Relaxed point defects in MoB2O4 (I-42d)

Each is one defect in a periodic cell, named by the atoms that it adds and removes. Nearby atoms may have rearranged, and its site needn't be the most stable one. Unless it was free, the lattice is the bulk crystal's, which may come from another functional.

One Mo vacancy (B36Mo17O72, net moment 26 μB), relaxed in r2SCAN+U:
125
Lattice="0 12.009 0 -12.009 0 0 6.0045 -6.0045 8.799" pbc="T T T"
O -8.052 5.15 0.037
Mo -6.005 6.004 0.009
O -3.957 6.858 0.037
O -2.209 5.119 0.162
O -9.8 6.89 0.162
B -8.252 1.803 0.349
B -3.757 10.206 0.349
O -1.163 2.949 0.603
O -10.845 9.06 0.602
B -6.013 3.002 0.729
B -5.996 9.007 0.729
O -9.051 2.987 0.784
O -2.958 9.021 0.784
Mo -11.17 2.707 1.013
Mo -0.839 9.301 1.012
B -8.26 4.196 1.154
B -3.75 7.813 1.154
O -9.812 -0.848 1.287
O -2.197 0.848 1.287
O -3.99 -0.828 1.419
O -8.019 0.828 1.419
Mo -6.004 0 1.457
O -5.162 2.038 1.484
O -6.847 9.971 1.484
O -6.912 3.769 1.634
O -5.097 8.24 1.634
B -1.774 2.175 1.733
B -10.235 9.834 1.733
B -2.972 -0.053 2.219
B -9.037 0.053 2.219
O -2.927 2.897 2.226
O -8.959 4.881 2.226
Mo -2.993 5.023 2.209
Mo -9.016 6.986 2.209
O -3.049 7.128 2.226
O -9.082 9.112 2.226
O -0.562 2.118 2.605
B -4.164 2.204 2.603
B -7.845 9.805 2.603
O 0.561 9.89 2.604
O 0.943 3.865 2.76
O -0.943 8.144 2.76
O -2.091 -0.908 2.935
O -9.918 0.908 2.935
O -8.219 -0.862 3.098
O -3.79 0.862 3.098
B -9.721 4.236 3.289
B -2.288 7.773 3.288
B 0.039 3.004 3.64
B -0.039 9.004 3.64
O -9.04 3.047 3.707
Mo -6.934 2.998 3.675
O -4.819 3 3.652
O -7.19 9.009 3.653
Mo -5.074 9.01 3.675
O -2.969 8.962 3.706
B -2.233 -1.808 4.042
B 2.233 1.808 4.042
O -3.801 5.114 4.253
O -8.208 6.895 4.253
O -0.846 3.939 4.376
O 2.046 5.21 4.38
Mo 0 6.005 4.4
O -2.046 6.799 4.38
O 0.846 8.069 4.376
O -0.888 -2.247 4.544
O 0.888 2.246 4.545
B -4.195 3.764 4.736
B -7.814 8.245 4.736
O 3.007 -3.047 5.143
O -2.991 -1.186 5.149
Mo 2.987 -0.917 5.124
Mo -2.987 0.917 5.124
O 2.991 1.185 5.149
O -3.008 3.047 5.143
B -3.006 5.99 5.159
B 3.006 6.018 5.159
B 1.805 -3.75 5.523
B -1.805 3.75 5.523
O -5.115 -2.239 5.724
O -6.894 2.239 5.724
O -6.818 -3.968 5.846
O -5.191 3.968 5.846
O 3.977 5.197 5.945
Mo -6.004 6.005 5.875
O -3.976 6.812 5.946
O -2.187 5.102 6.032
O 2.187 6.907 6.032
B -3.771 -1.824 6.207
B 3.771 1.824 6.207
B -6.016 -2.997 6.628
O -3.076 -3.017 6.64
Mo -0.963 -3.01 6.578
O 1.142 -2.971 6.568
B -5.993 2.997 6.628
O -1.142 2.971 6.568
Mo 0.963 3.01 6.578
O 3.076 3.017 6.639
B -3.789 -4.202 7.055
B 3.789 4.201 7.055
O 2.188 -0.852 7.169
O -2.188 0.852 7.17
O -6.85 -2.005 7.322
O -3.977 -0.827 7.301
Mo -6.004 0 7.285
O 3.977 0.827 7.301
O -5.159 2.005 7.321
O -5.138 -3.782 7.599
B 1.787 -2.206 7.642
B -1.787 2.206 7.642
O 5.138 3.781 7.599
O 2.978 -2.922 8.035
O -2.978 2.922 8.035
Mo 2.962 -5.047 8.08
O -3.021 -4.854 8.1
B -3.004 -0.021 8.067
B 3.004 0.021 8.067
O 3.022 4.854 8.1
Mo -2.962 5.046 8.08
B 4.184 -2.213 8.407
B -4.184 2.213 8.407
O -0.922 -3.766 8.632
O 0.922 3.766 8.632
O 0.802 -2.03 8.754
O -0.802 2.03 8.754
